Relaxed surfaces of Gd3GaO (Pm-3m)

Miller indices refer to the conventional cell with roughly a = 4.8 Å. A slab's termination, or an adsorbate's site, needn't be the most stable one. Unless it was free, the lattice is the bulk crystal's, which may come from another functional.

A (100) slab (4 Ga, 12 Gd and 4 O atoms), relaxed in RPBE with the first 10 atoms held:
20
Lattice="6.8118 0 0 0 6.8496 0 0 0 22.6248" pbc="T T F"
Gd 0.002 3.392 6.417
Gd 3.406 6.816 6.417
Ga 3.405 3.355 6.861
Ga 0.002 6.78 6.862
Gd 1.703 1.656 8.855
Gd 5.109 1.656 8.855
O 0 3.368 8.855
Gd 1.703 5.081 8.855
Gd 5.109 5.081 8.855
O 3.406 6.793 8.855
Gd 6.799 3.338 11.326
Ga 3.402 3.355 11.336
Ga 0.005 6.78 11.336
Gd 3.418 6.762 11.326
Gd 5.458 1.256 13.845
Gd 2.048 1.95 13.82
O 6.808 3.319 13.761
Gd 4.76 4.681 13.846
Gd 1.357 5.375 13.82
O 3.411 6.743 13.761

A (100) slab (4 Ga, 12 Gd and 4 O atoms), relaxed in RPBE with the first 10 atoms held:
20
Lattice="6.8118 0 0 0 6.8496 0 0 0 22.6248" pbc="T T F"
Gd 5.457 1.265 6.347
Gd 4.76 4.689 6.346
Gd 2.046 1.963 6.356
O 6.811 3.33 6.415
Gd 1.36 5.388 6.355
O 3.408 6.754 6.415
Gd 0 3.349 8.855
Ga 3.406 3.349 8.855
Ga 0 6.774 8.855
Gd 3.406 6.774 8.855
Gd 5.16 1.61 11.323
Gd 1.751 1.708 11.326
O 0 3.373 11.341
Gd 5.058 5.035 11.323
Gd 1.655 5.133 11.326
O 3.406 6.798 11.341
Ga 3.405 3.361 13.317
Ga 0.001 6.786 13.317
Gd 0 3.391 13.771
Gd 3.405 6.816 13.771

A (100) slab with N added as an adsorbate (4 Ga, 12 Gd, 1 N and 4 O atoms, net moment 0.1 μB), relaxed in RPBE with the first 10 atoms held:
21
Lattice="6.8118 0 0 0 6.8496 0 0 0 22.6248" pbc="T T F"
Gd 0.002 3.392 6.417
Gd 3.406 6.816 6.417
Ga 3.405 3.355 6.861
Ga 0.002 6.78 6.862
Gd 1.703 1.656 8.855
Gd 5.109 1.656 8.855
O 0 3.368 8.855
Gd 1.703 5.081 8.855
Gd 5.109 5.081 8.855
O 3.406 6.793 8.855
Gd 0 3.336 11.328
Ga 0 6.795 11.291
Gd 3.406 6.755 11.321
Ga 3.406 3.349 11.49
O 0 3.318 13.801
O 3.407 6.749 13.763
Gd 1.624 1.53 13.888
Gd 5.19 1.531 13.887
Gd 1.629 5.114 13.891
Gd 5.186 5.115 13.892
N 0 6.744 14.413

A (100) slab with N added as an adsorbate (4 Ga, 12 Gd, 1 N and 4 O atoms), relaxed in RPBE with the first 10 atoms held:
21
Lattice="6.8118 0 0 0 6.8496 0 0 0 22.6248" pbc="T T F"
Gd 0.002 3.392 6.417
Gd 3.406 6.816 6.417
Ga 3.405 3.355 6.861
Ga 0.002 6.78 6.862
Gd 1.703 1.656 8.855
Gd 5.109 1.656 8.855
O 0 3.368 8.855
Gd 1.703 5.081 8.855
Gd 5.109 5.081 8.855
O 3.406 6.793 8.855
Ga 3.413 3.375 11.347
Gd 3.419 6.709 11.343
Ga 0.056 6.833 11.262
Gd 6.754 3.345 11.351
O 3.396 6.798 13.734
Gd 2.094 2 13.77
O 0.052 3.297 13.763
Gd 5.491 1.199 13.902
Gd 1.307 5.413 13.908
Gd 4.856 4.781 14.171
N 6.352 6.286 14.804

A (100) slab (4 Ga, 12 Gd and 4 O atoms), relaxed in RPBE with the first 10 atoms held:
20
Lattice="6.8118 0 0 0 6.8496 0 0 0 22.6248" pbc="T T F"
Gd 0.002 3.392 6.417
Gd 3.406 6.816 6.417
Ga 3.405 3.355 6.861
Ga 0.002 6.78 6.862
Gd 1.703 1.656 8.855
Gd 5.109 1.656 8.855
O 0 3.368 8.855
Gd 1.703 5.081 8.855
Gd 5.109 5.081 8.855
O 3.406 6.793 8.855
Gd 0.001 3.323 11.296
Gd 3.407 6.747 11.296
Ga 3.407 3.331 11.476
Ga 0.001 6.755 11.474
Gd 1.701 1.587 13.745
Gd 5.113 1.587 13.745
Gd 1.707 5.012 13.746
Gd 5.107 5.012 13.746
O 0.001 3.3 13.78
O 3.407 6.724 13.778

A (100) slab with H added as an adsorbate (4 Ga, 12 Gd, 1 H and 4 O atoms, net moment 0.6 μB), relaxed in RPBE with the first 10 atoms held:
21
Lattice="6.8118 0 0 0 6.8496 0 0 0 22.6248" pbc="T T F"
Gd 0.002 3.392 6.417
Gd 3.406 6.816 6.417
Ga 3.405 3.355 6.861
Ga 0.002 6.78 6.862
Gd 1.703 1.656 8.855
Gd 5.109 1.656 8.855
O 0 3.368 8.855
Gd 1.703 5.081 8.855
Gd 5.109 5.081 8.855
O 3.406 6.793 8.855
Ga 3.381 3.349 11.278
Ga 0.004 6.797 11.306
Gd 6.78 3.336 11.352
Gd 3.442 6.75 11.354
O 6.761 3.292 13.737
O 3.336 6.702 13.741
Gd 2.09 2.017 13.823
Gd 5.531 1.15 13.921
Gd 4.655 4.58 13.88
Gd 1.252 5.485 13.879
H 6.079 6.006 14.939

A (100) slab with OH added as an adsorbate (4 Ga, 12 Gd, 1 H and 5 O atoms, net moment 0.3 μB), relaxed in RPBE with the first 10 atoms held:
22
Lattice="6.8118 0 0 0 6.8496 0 0 0 22.6248" pbc="T T F"
Gd 0.002 3.392 6.417
Gd 3.406 6.816 6.417
Ga 3.405 3.355 6.861
Ga 0.002 6.78 6.862
Gd 1.703 1.656 8.855
Gd 5.109 1.656 8.855
O 0 3.368 8.855
Gd 1.703 5.081 8.855
Gd 5.109 5.081 8.855
O 3.406 6.793 8.855
Ga 3.409 3.37 11.266
Ga 0.03 6.782 11.329
Gd 3.397 6.786 11.35
Gd 6.809 3.331 11.351
O 0.033 3.356 13.734
O 3.533 6.782 13.718
Gd 4.678 4.623 13.812
Gd 5.573 1.164 13.94
Gd 2.171 2.031 13.888
Gd 1.255 5.426 13.941
O 0.771 0.628 15.238
H 0.805 0.659 16.21

A (110) slab (8 Ga, 24 Gd and 8 O atoms), relaxed in r2SCAN with the first 16 atoms held:
40
Lattice="6.7743 0 0 0.1988 9.5077 0 0 0 28.7283" pbc="T T F"
Ga 0 0 12.696
Gd 3.387 0 12.696
O 3.437 2.377 12.696
Ga 0.099 4.754 12.696
Gd 3.487 4.754 12.696
O 3.536 7.131 12.696
Gd 1.743 2.377 14.364
Gd 5.13 2.377 14.364
Gd 1.843 7.131 14.364
Gd 5.23 7.131 14.364
Gd 0 0 16.033
Ga 3.387 0 16.033
O 0.05 2.377 16.033
Gd 0.099 4.754 16.033
Ga 3.487 4.754 16.033
O 0.149 7.131 16.033
Gd 2.143 2.464 8.039
Gd 2.242 7.218 8.039
Gd 6.575 0.022 9.158
Gd 6.675 4.776 9.158
O 0.156 2.382 9.28
O 0.255 7.136 9.28
Ga 3.205 0.017 9.565
Ga 3.305 4.771 9.565
Gd 4.99 2.364 10.823
Gd 5.089 7.118 10.823
Gd 1.584 2.372 11.175
Gd 1.683 7.126 11.175
Gd 4.971 2.372 17.553
Gd 5.07 7.126 17.553
Gd 1.603 2.364 17.905
Gd 1.702 7.118 17.905
Ga 6.593 0.017 19.163
Ga 6.692 4.771 19.163
O 3.543 2.382 19.448
O 3.642 7.136 19.448
Gd 3.188 0.022 19.57
Gd 3.287 4.776 19.57
Gd 5.53 2.464 20.69
Gd 5.629 7.218 20.69

A (100) slab (6 Ga, 18 Gd and 6 O atoms), relaxed in r2SCAN with the first 10 atoms held:
30
Lattice="6.6741 0 0 0 6.7743 0 0 0 27.2646" pbc="T T F"
Gd 1.669 1.445 12.444
Gd 5.006 1.445 12.444
O 0 3.139 12.444
Gd 1.669 4.832 12.444
Gd 5.006 4.832 12.444
O 3.337 6.526 12.444
Gd 0 3.089 14.821
Ga 3.337 3.089 14.821
Ga 0 6.476 14.821
Gd 3.337 6.476 14.821
O 0 3.287 7.636
O 3.337 6.674 7.636
Gd 1.67 1.596 7.681
Gd 5.004 1.596 7.681
Gd 1.667 4.983 7.681
Gd 5.008 4.983 7.681
Ga 3.337 3.199 9.982
Ga 0 6.586 9.982
Gd 0 3.228 10.072
Gd 3.337 6.615 10.072
Gd 1.674 1.349 17.229
Gd 5 1.349 17.229
O 0 3.035 17.247
Gd 1.663 4.736 17.229
Gd 5.011 4.736 17.229
O 3.337 6.423 17.247
Ga 3.337 3.068 19.201
Ga 0 6.455 19.201
Gd 0 2.959 19.643
Gd 3.337 6.346 19.643

A (311) slab (8 Ga, 24 Gd and 8 O atoms, net moment 0.2 μB), relaxed in r2SCAN with the first 14 atoms held:
40
Lattice="6.7743 0 0 3.2877 11.0826 0 0 0 26.8314" pbc="T T F"
Gd 3.586 1.951 11.984
Ga 6.973 1.951 11.984
Gd 5.23 7.492 11.984
Gd 8.617 7.492 11.984
O 3.536 8.999 12.7
Ga 3.586 4.965 13.416
Gd 6.973 4.965 13.416
Gd 5.23 10.506 13.416
Gd 8.617 10.506 13.416
O 3.636 0.931 14.131
Gd 1.942 2.438 14.847
Gd 5.329 2.438 14.847
Gd 3.586 7.98 14.847
Ga 6.973 7.98 14.847
Gd 8.897 9.193 7.66
Gd 5.396 9.915 7.93
O 6.763 0.046 8.429
Gd 4.721 1.181 8.868
Gd 1.325 1.88 9.099
Gd 6.698 6.948 9.05
Ga 3.603 7.177 9.335
O 3.415 2.87 9.77
Gd 5.332 4.264 10.44
Gd 2.052 4.681 10.522
Ga 6.971 9.895 10.609
Gd 3.475 10.149 10.602
O 6.923 5.958 11.203
O 7.02 3.907 15.608
Ga 3.545 11.012 16.129
Gd 1.932 5.475 16.226
Gd 5.332 5.483 16.233
Gd 3.684 0.109 16.511
O 3.615 6.968 17.069
Ga 3.606 3.139 17.317
Gd 7.08 2.904 17.76
Gd 5.269 8.501 17.911
Gd 8.646 8.454 17.872
O 6.983 9.797 18.159
Ga 6.974 5.983 18.693
Gd 3.704 5.634 19.06

A (111) slab (8 Ga, 24 Gd and 8 O atoms), relaxed in r2SCAN:
40
Lattice="6.6741 0 0 0 11.7906 0 0 0 26.3052" pbc="T T F"
O 0 7.811 8.011
Gd 1.678 6.751 8.867
Gd 4.996 6.751 8.867
Gd 1.685 0.898 8.951
Gd 4.989 0.898 8.951
Gd 3.337 3.797 9.044
Gd 0 9.726 9.01
Ga 0 3.905 9.26
Ga 3.337 9.85 9.298
O 3.337 5.837 10.372
O 0 11.717 10.411
Gd 0 1.927 11.703
Ga 3.337 1.882 11.719
Gd 3.337 7.826 11.694
Gd 1.674 4.875 11.796
Gd 5 4.875 11.796
Ga 0 7.786 11.793
Gd 1.669 10.781 11.825
Gd 5.005 10.781 11.825
O 0 3.85 13.149
O 3.337 9.716 13.156
Gd 1.668 2.785 14.48
Gd 5.006 2.785 14.48
Ga 3.337 5.781 14.512
Gd 1.663 8.691 14.509
Gd 5.011 8.691 14.509
Gd 0 5.741 14.61
Gd 3.337 11.639 14.602
Ga 0 11.685 14.586
O 3.337 1.849 15.894
O 0 7.729 15.932
Ga 0 3.717 17.007
Ga 3.337 9.66 17.045
Gd 3.337 3.841 17.294
Gd 0 9.77 17.262
Gd 1.651 0.879 17.354
Gd 5.023 0.879 17.354
Gd 1.659 6.815 17.438
Gd 5.015 6.815 17.438
O 3.337 5.756 18.295

A (211) slab (12 Ga, 36 Gd and 12 O atoms, net moment 1.9 μB), relaxed in r2SCAN with the first 26 atoms held:
60
Lattice="6.7743 0 0 -0.1988 16.3882 0 0 0 26.9961" pbc="T T F"
O 3.437 4.057 11.562
Gd 0 8.154 11.562
Ga 3.387 8.154 11.562
O 3.337 12.251 11.562
Gd -0.099 16.348 11.562
Ga 3.288 16.348 11.562
Gd 1.743 5.416 12.53
Gd 5.13 5.416 12.53
Gd 1.644 13.61 12.53
Gd 5.031 13.61 12.53
Ga 0.099 2.678 13.498
Gd 3.487 2.678 13.498
O 0.05 6.775 13.498
Ga 0 10.872 13.498
Gd 3.387 10.872 13.498
O -0.05 14.969 13.498
Gd 1.743 8.134 14.466
Gd 5.13 8.134 14.466
Gd 1.644 16.328 14.466
Gd 5.031 16.328 14.466
O 3.536 1.299 15.434
Gd 0.099 5.396 15.434
Ga 3.487 5.396 15.434
O 3.437 9.493 15.434
Gd 0 13.59 15.434
Ga 3.387 13.59 15.434
Gd 6.565 11.155 7.815
Ga 3.336 10.659 8.127
O 3.485 15.235 8.052
Gd 1.522 8.198 8.433
Gd 5.461 16.03 8.427
Gd 4.961 8.18 8.624
Gd 2.224 0.325 8.657
Gd 3.201 13.522 9.404
O 0.126 1.219 9.584
Gd 3.325 5.435 9.568
O -0.045 9.55 9.578
Ga 0.005 5.511 9.84
Ga -0.04 13.553 9.844
Gd 5.013 2.547 10.392
Gd 1.541 2.853 10.637
Gd 1.65 10.821 10.642
Gd 5.043 10.857 10.678
Gd 5.258 2.679 16.337
Gd 5.339 10.728 16.347
Gd 1.86 2.702 16.354
Gd 1.834 11.046 16.599
Ga 0.124 0.012 17.135
Ga 0.094 8.046 17.137
O -0.008 12.381 17.448
O 0.142 3.974 17.463
Gd 3.521 8.213 17.513
Gd 3.485 16.386 17.525
Gd 4.635 13.135 18.248
Gd 5.184 5.32 18.508
Gd 1.795 5.384 18.521
Gd 1.151 14.007 18.571
Ga 3.497 2.793 18.88
O 3.523 6.622 18.966
Gd 0.26 2.307 19.19

A (221) slab (14 Ga, 42 Gd and 14 O atoms, net moment 1.9 μB), relaxed in r2SCAN with the first 24 atoms held:
70
Lattice="6.7743 0 0 0.3976 20.1526 0 0 0 26.4006" pbc="T T F"
Ga 0.199 8.971 11.626
Gd 3.586 8.971 11.626
Gd 0.398 19.047 11.626
Ga 3.785 19.047 11.626
O 0.05 1.138 12.413
Gd 1.843 6.176 12.413
Gd 5.23 6.176 12.413
O 3.636 11.214 12.413
Gd 2.041 16.252 12.413
Gd 5.429 16.252 12.413
Gd 0.099 3.38 13.2
Ga 3.487 3.38 13.2
Ga 0.298 13.457 13.2
Gd 3.685 13.457 13.2
Gd 1.743 0.585 13.988
Gd 5.13 0.585 13.988
O 0.149 5.623 13.988
Gd 1.942 10.661 13.988
Gd 5.329 10.661 13.988
O 3.735 15.699 13.988
Gd 0.199 7.866 14.775
Ga 3.586 7.866 14.775
Ga 0.398 17.942 14.775
Gd 3.785 17.942 14.775
Gd 2.056 3.582 7.652
Gd 3.224 0.206 8.034
Gd 5.535 2.803 7.958
O 3.719 18.197 7.989
Gd 6.709 10.194 8.463
Ga 6.633 0.023 8.712
Ga 3.691 9.839 8.815
Gd 5.114 7.07 9.007
Gd 5.422 17.451 9.116
O 3.387 2.263 9.16
Gd 2.078 17.459 9.197
Gd 1.776 7.354 9.253
O 0.254 12.268 9.344
Gd 0.351 14.514 9.84
Ga 0.177 4.541 10.1
Gd 3.578 4.417 10.263
Ga 3.66 14.682 10.269
Gd 1.596 1.731 10.644
Gd 1.992 11.744 10.716
O 3.597 6.734 10.819
Gd 5.305 11.884 10.833
O 0.334 16.773 10.775
Gd 4.967 1.539 10.886
Gd 5.572 15.291 15.499
O 3.437 0.063 15.585
Gd 1.922 5.078 15.573
O 0.218 10.084 15.622
Gd 2.167 15.045 15.673
Gd 5.366 5.067 15.781
Ga 0.09 2.132 16.131
Gd 6.897 12.381 16.199
Ga 3.639 12.317 16.339
Gd 3.515 2.316 16.516
O 3.572 4.583 17.087
O 0.388 14.582 17.188
Gd 5.588 19.535 17.172
Gd 2.202 19.664 17.249
Gd 5.31 9.429 17.332
Gd 1.936 9.547 17.278
Ga 0.326 6.888 17.595
Ga 3.843 16.884 17.671
Gd 0.695 16.686 18.164
Gd 3.41 6.496 18.319
O 3.579 8.624 18.388
Gd 5.066 14.173 18.455
Gd 1.765 13.41 18.736

A (211) slab (12 Ga, 36 Gd and 12 O atoms), relaxed in r2SCAN with the first 24 atoms held:
60
Lattice="6.7743 0 0 -0.1988 16.3882 0 0 0 26.9961" pbc="T T F"
Gd 1.743 8.134 11.562
Gd 5.13 8.134 11.562
Gd 1.644 16.328 11.562
Gd 5.031 16.328 11.562
O 3.536 1.299 12.53
Gd 0.099 5.396 12.53
Ga 3.487 5.396 12.53
O 3.437 9.493 12.53
Gd 0 13.59 12.53
Ga 3.387 13.59 12.53
Gd 1.843 2.658 13.498
Gd 5.23 2.658 13.498
Gd 1.743 10.852 13.498
Gd 5.13 10.852 13.498
O 0.149 4.017 14.466
Ga 0.099 8.114 14.466
Gd 3.487 8.114 14.466
O 0.05 12.211 14.466
Ga 0 16.308 14.466
Gd 3.387 16.308 14.466
Gd 1.843 5.376 15.434
Gd 5.23 5.376 15.434
Gd 1.743 13.57 15.434
Gd 5.13 13.57 15.434
Gd 2.224 10.448 7.534
Gd 5.492 11.383 7.757
Gd 6.563 8.308 8.641
O 3.354 12.123 8.629
Gd 0.103 0.246 8.729
Ga 3.474 8.128 8.94
O 3.44 4.193 8.951
Ga 3.213 16.162 9.045
Gd 1.803 5.497 9.428
Gd 1.56 13.511 9.382
Gd 5.188 5.346 9.5
Gd 4.878 13.813 9.579
Gd 3.433 2.565 10.378
O 0.07 6.763 10.538
O -0.031 15.012 10.461
Ga 0.057 10.825 10.587
Gd 3.477 10.932 10.635
Ga 0.116 2.691 10.754
Ga 3.47 10.82 16.242
Gd 0.109 2.578 16.361
Ga 3.529 2.686 16.41
O 3.516 6.748 16.458
O 3.418 14.887 16.535
Gd 0.153 10.945 16.618
Gd 5.283 16.086 17.417
Gd 5.171 8.166 17.496
Gd 2.026 -0.001 17.615
Gd 1.782 8.013 17.568
O 0.146 9.317 18.045
Ga 0.174 13.737 17.951
Ga 0.112 5.382 18.057
Gd 3.483 13.265 18.267
O 0.231 1.388 18.367
Gd 3.797 5.204 18.354
Gd 4.871 2.129 19.239
Gd 1.364 3.062 19.461

A (311) slab (8 Ga, 24 Gd and 8 O atoms, net moment 2 μB), relaxed in r2SCAN with the first 15 atoms held:
40
Lattice="6.7743 0 0 3.2877 11.0826 0 0 0 26.1157" pbc="T T F"
O 3.536 2.97 11.269
Gd 1.843 4.477 11.984
Gd 5.23 4.477 11.984
Gd 3.487 10.019 11.984
Ga 6.874 10.019 11.984
O 6.923 5.985 12.7
Gd 3.586 1.951 13.416
Ga 6.973 1.951 13.416
Gd 5.23 7.492 13.416
Gd 8.617 7.492 13.416
O 3.536 8.999 14.131
Ga 3.586 4.965 14.847
Gd 6.973 4.965 14.847
Gd 5.23 10.506 14.847
Gd 8.617 10.506 14.847
Gd 6.829 1.316 7.744
Gd 5.255 6.218 7.729
Gd 8.532 6.488 7.78
Ga 3.523 0.844 8.127
O 6.822 7.938 8.416
Gd 5.112 9.479 8.929
Gd 3.401 3.74 8.982
Gd 8.468 9.585 9.005
Ga 6.941 4.037 9.313
O 3.448 11.054 9.711
Ga 3.518 6.958 10.455
Gd 1.837 1.398 10.634
Gd 5.247 1.437 10.625
Gd 6.854 7.04 10.591
O 3.616 0.918 15.709
Ga 6.917 7.987 16.078
Gd 5.463 2.291 16.323
Gd 2.023 2.562 16.509
Gd 3.681 8.092 16.473
O 6.965 4.059 16.996
Ga 0.329 0.027 17.292
Gd 6.99 10.704 17.689
Gd 4.926 5.163 17.793
Gd 8.243 5.808 17.877
O 3.424 6.674 18.14

A (111) slab (4 Ga, 12 Gd and 4 O atoms, net moment 0.1 μB), relaxed in r2SCAN with the first 10 atoms held:
20
Lattice="6.6741 0 0 3.3371 5.8953 0 0 0 24.9396" pbc="T T F"
O 3.337 5.838 10.421
Ga 3.337 1.889 11.787
Gd 6.674 1.889 11.787
Gd 5.006 4.837 11.787
Gd 8.343 4.837 11.787
O 6.674 3.835 13.153
Gd 1.669 2.833 14.518
Gd 5.006 2.833 14.518
Ga 3.337 5.781 14.518
Gd 6.674 5.781 14.518
O 3.337 1.891 8.003
Gd 1.663 0.871 8.911
Gd 5.012 0.871 8.911
Gd 3.337 3.788 9.014
Ga 6.674 3.898 9.295
O 3.337 1.844 15.909
Ga 6.674 3.8 17.029
Gd 1.625 0.628 17.215
Gd 5.049 0.628 17.215
Gd 3.337 3.538 17.494

A (221) slab (14 Ga, 42 Gd and 14 O atoms, net moment 2.3 μB), relaxed in r2SCAN with the first 26 atoms held:
70
Lattice="6.7743 0 0 0.3976 20.1526 0 0 0 27.975" pbc="T T F"
Gd 1.743 0.585 12.413
Gd 5.13 0.585 12.413
O 0.149 5.623 12.413
Gd 1.942 10.661 12.413
Gd 5.329 10.661 12.413
O 3.735 15.699 12.413
Gd 0.199 7.866 13.2
Ga 3.586 7.866 13.2
Ga 0.398 17.942 13.2
Gd 3.785 17.942 13.2
O 3.437 0.032 13.988
Gd 1.843 5.071 13.988
Gd 5.23 5.071 13.988
O 0.248 10.109 13.988
Gd 2.041 15.147 13.988
Gd 5.429 15.147 13.988
Ga 0.099 2.275 14.775
Gd 3.487 2.275 14.775
Gd 0.298 12.352 14.775
Ga 3.685 12.352 14.775
O 3.536 4.518 15.562
Gd 1.942 9.556 15.562
Gd 5.329 9.556 15.562
O 0.348 14.594 15.562
Gd 2.141 19.632 15.562
Gd 5.528 19.632 15.562
O 3.522 2.833 8.037
Gd 3.355 4.95 8.048
Ga 0.31 4.473 8.859
Gd 5.289 2.093 9.105
Gd 1.954 1.908 9.24
O 3.573 6.863 9.346
O 0.394 17.009 9.594
Gd 3.589 9.13 9.806
Gd 0.41 19.166 9.803
Ga 3.769 19.13 10.292
Ga 0.228 8.886 10.431
Gd 5.331 6.23 10.68
Gd 2.091 16.256 10.71
O 0.076 1.185 10.791
Gd 1.903 6.255 10.821
Gd 5.506 16.318 10.782
O 3.63 11.105 10.919
Gd 3.74 13.366 11.465
Gd 0.152 3.373 11.735
Ga 3.526 3.39 11.725
Ga 0.29 13.567 11.872
Gd 3.603 6.803 16.242
Gd 0.332 16.87 16.325
Ga 0.203 6.797 16.384
Ga 3.839 16.899 16.43
Gd 2.206 14.25 17.071
Gd 5.276 4.022 17.229
O 3.608 9.007 17.172
O 0.471 19.087 17.157
Gd 1.939 4.126 17.305
Gd 5.578 13.942 17.268
Ga 3.462 1.135 17.715
Gd 3.543 11.344 17.728
Gd 0.23 1.198 17.942
Ga 0.233 11.17 17.917
Gd 5.375 8.474 18.611
Gd 2.001 8.537 18.819
O 3.777 13.51 18.783
Gd 2.152 18.348 18.798
Gd 5.518 18.627 18.762
Ga 0.453 15.797 19.247
Gd 4.146 15.582 19.793
Gd 1.652 13.1 19.995
Gd 5.109 12.243 20.319

A (211) slab (12 Ga, 36 Gd and 12 O atoms, net moment 0.5 μB), relaxed in r2SCAN with the first 30 atoms held:
60
Lattice="6.7743 0 0 -0.1988 16.3882 0 0 0 27.9641" pbc="T T F"
Gd 1.843 2.658 11.562
Gd 5.23 2.658 11.562
Gd 1.743 10.852 11.562
Gd 5.13 10.852 11.562
O 0.149 4.017 12.53
Ga 0.099 8.114 12.53
Gd 3.487 8.114 12.53
O 0.05 12.211 12.53
Ga 0 16.308 12.53
Gd 3.387 16.308 12.53
Gd 1.843 5.376 13.498
Gd 5.23 5.376 13.498
Gd 1.743 13.57 13.498
Gd 5.13 13.57 13.498
Gd 0.199 2.638 14.466
Ga 3.586 2.638 14.466
O 3.536 6.735 14.466
Gd 0.099 10.832 14.466
Ga 3.487 10.832 14.466
O 3.437 14.929 14.466
Gd 1.843 8.094 15.434
Gd 5.23 8.094 15.434
Gd 1.743 16.288 15.434
Gd 5.13 16.288 15.434
O 0.248 1.259 16.402
Ga 0.199 5.356 16.402
Gd 3.586 5.356 16.402
O 0.149 9.453 16.402
Ga 0.099 13.55 16.402
Gd 3.487 13.55 16.402
Gd 5.439 13.264 7.618
Gd 1.957 14.022 7.925
Gd 3.169 10.934 8.626
O -0.166 15.01 8.675
Ga 0.042 10.882 8.924
Gd 4.975 8.138 9.43
Gd 4.686 16.164 9.407
Gd 1.489 0.246 9.648
Gd 1.597 8.141 9.652
O 3.465 1.221 10.547
Gd 0.038 5.423 10.537
O 3.452 9.497 10.567
Ga 3.47 13.521 10.618
Gd 0.014 13.669 10.657
Ga 3.547 5.488 10.823
Gd 1.952 2.629 17.317
Gd 5.344 2.654 17.335
Gd 5.156 10.789 17.494
Gd 1.762 10.88 17.526
Ga 3.62 0.125 17.95
O 3.503 12.033 17.992
Ga 3.559 8.013 18.097
O 3.62 3.937 18.421
Gd 0.226 8.009 18.427
Gd 0.111 16.227 18.366
Gd 1.862 5.203 19.507
Gd 5.245 5.289 19.553
Ga 0.202 2.662 19.846
O 0.208 6.511 19.977
Gd 3.714 2.239 20.141

A (221) slab (14 Ga, 42 Gd and 14 O atoms), relaxed in r2SCAN with the first 26 atoms held:
70
Lattice="6.7743 0 0 0.3976 20.1526 0 0 0 26.4006" pbc="T T F"
O 3.437 0.032 11.626
Gd 1.843 5.071 11.626
Gd 5.23 5.071 11.626
O 0.248 10.109 11.626
Gd 2.041 15.147 11.626
Gd 5.429 15.147 11.626
Ga 0.099 2.275 12.413
Gd 3.487 2.275 12.413
Gd 0.298 12.352 12.413
Ga 3.685 12.352 12.413
O 3.536 4.518 13.2
Gd 1.942 9.556 13.2
Gd 5.329 9.556 13.2
O 0.348 14.594 13.2
Gd 2.141 19.632 13.2
Gd 5.528 19.632 13.2
Ga 0.199 6.761 13.988
Gd 3.586 6.761 13.988
Gd 0.398 16.837 13.988
Ga 3.785 16.837 13.988
Gd 1.843 3.965 14.775
Gd 5.23 3.965 14.775
O 3.636 9.004 14.775
Gd 2.041 14.042 14.775
Gd 5.429 14.042 14.775
O 0.447 19.08 14.775
Gd 6.954 19.372 7.441
Ga 3.995 18.931 8.076
Gd 2.184 16.601 8.351
O 0.105 1.118 8.531
Gd 5.164 6.146 8.502
Gd 5.584 16.28 8.527
Gd 1.836 6.565 8.602
O 3.675 11.346 8.815
Gd 0.225 3.379 9.008
Gd 3.618 13.503 9.076
Ga 3.556 3.558 9.463
Ga 0.268 13.504 9.504
Gd 5.417 10.582 9.829
Gd 1.853 0.561 9.907
O 0.127 5.566 10.002
Gd 2.025 10.55 9.959
O 3.728 15.698 10.022
Gd 5.184 0.675 10.075
Ga 0.434 17.96 10.806
Ga 3.609 7.849 10.892
Gd 3.871 17.919 10.94
Gd 0.186 7.8 11.009
Gd 0.112 1.237 15.391
Ga 3.463 1.186 15.508
Gd 3.596 11.269 15.463
Ga 0.263 11.229 15.596
Gd 1.888 8.359 16.326
O 0.172 3.47 16.399
O 3.742 13.491 16.377
Gd 5.446 18.64 16.443
Gd 5.22 8.474 16.493
Gd 2.054 18.608 16.571
Ga 3.516 5.477 16.938
Ga 0.427 15.684 16.896
Gd 3.853 15.687 17.324
Gd 6.847 5.655 17.395
O 3.796 17.844 17.586
Gd 5.235 2.468 17.797
Gd 1.908 2.888 17.898
O 0.193 7.917 17.869
Gd 1.892 12.913 17.881
Gd 5.292 12.588 18.041
Ga 3.479 10.259 18.326
Gd 0.519 9.821 18.952
